Relaxed structures: ZnLuAlSe4

Hydrostatic pressure was applied to ZnLuAlSe4. The atoms and the lattice relaxed at each pressure.

ZnLuAlSe4 (I-4), at 1 GPa, relaxed in PBEsol (VASP):
{"group": "I-4", "cell": {"a": 6.436, "c": 7.773}, "sites": [["Al", "2d", 0, 0.5, 0.75], ["Lu", "2b", 0, 0, 0.5], ["Se", "8g", 0.227, 0.7728, 0.8391], ["Zn", "2a", 0, 0, 0]]}

ZnLuAlSe4 (I-4), at 1 GPa, relaxed in LDA (GPAW):
{"group": "I-4", "cell": {"a": 6.38, "c": 7.569}, "sites": [["Al", "2d", 0, 0.5, 0.75], ["Lu", "2b", 0, 0, 0.5], ["Se", "8g", 0.2244, 0.2268, 0.1629], ["Zn", "2a", 0, 0, 0]]}

ZnLuAlSe4 (I-4), at 2 GPa, relaxed in PBEsol (VASP):
{"group": "I-4", "cell": {"a": 6.434, "c": 7.54}, "sites": [["Al", "2d", 0, 0.5, 0.75], ["Lu", "2b", 0, 0, 0.5], ["Se", "8g", 0.2237, 0.2267, 0.1662], ["Zn", "2a", 0, 0, 0]]}

ZnLuAlSe4 (I-4), at 2 GPa, relaxed in LDA (GPAW):
{"group": "I-4", "cell": {"a": 6.377, "c": 7.374}, "sites": [["Al", "2d", 0, 0.5, 0.75], ["Lu", "2b", 0, 0, 0.5], ["Se", "8g", 0.221, 0.2264, 0.1683], ["Zn", "2a", 0, 0, 0]]}

ZnLuAlSe4 (I-4), at 4 GPa, relaxed in PBEsol (VASP):
{"group": "I-4", "cell": {"a": 6.407, "c": 7.291}, "sites": [["Al", "2d", 0, 0.5, 0.75], ["Lu", "2b", 0, 0, 0.5], ["Se", "8g", 0.2193, 0.2271, 0.1724], ["Zn", "2a", 0, 0, 0]]}

ZnLuAlSe4 (I-4), at 4 GPa, relaxed in LDA (GPAW):
{"group": "I-4", "cell": {"a": 6.35, "c": 7.172}, "sites": [["Al", "2d", 0, 0.5, 0.75], ["Lu", "2b", 0, 0, 0.5], ["Se", "8g", 0.2174, 0.2268, 0.1734], ["Zn", "2a", 0, 0, 0]]}
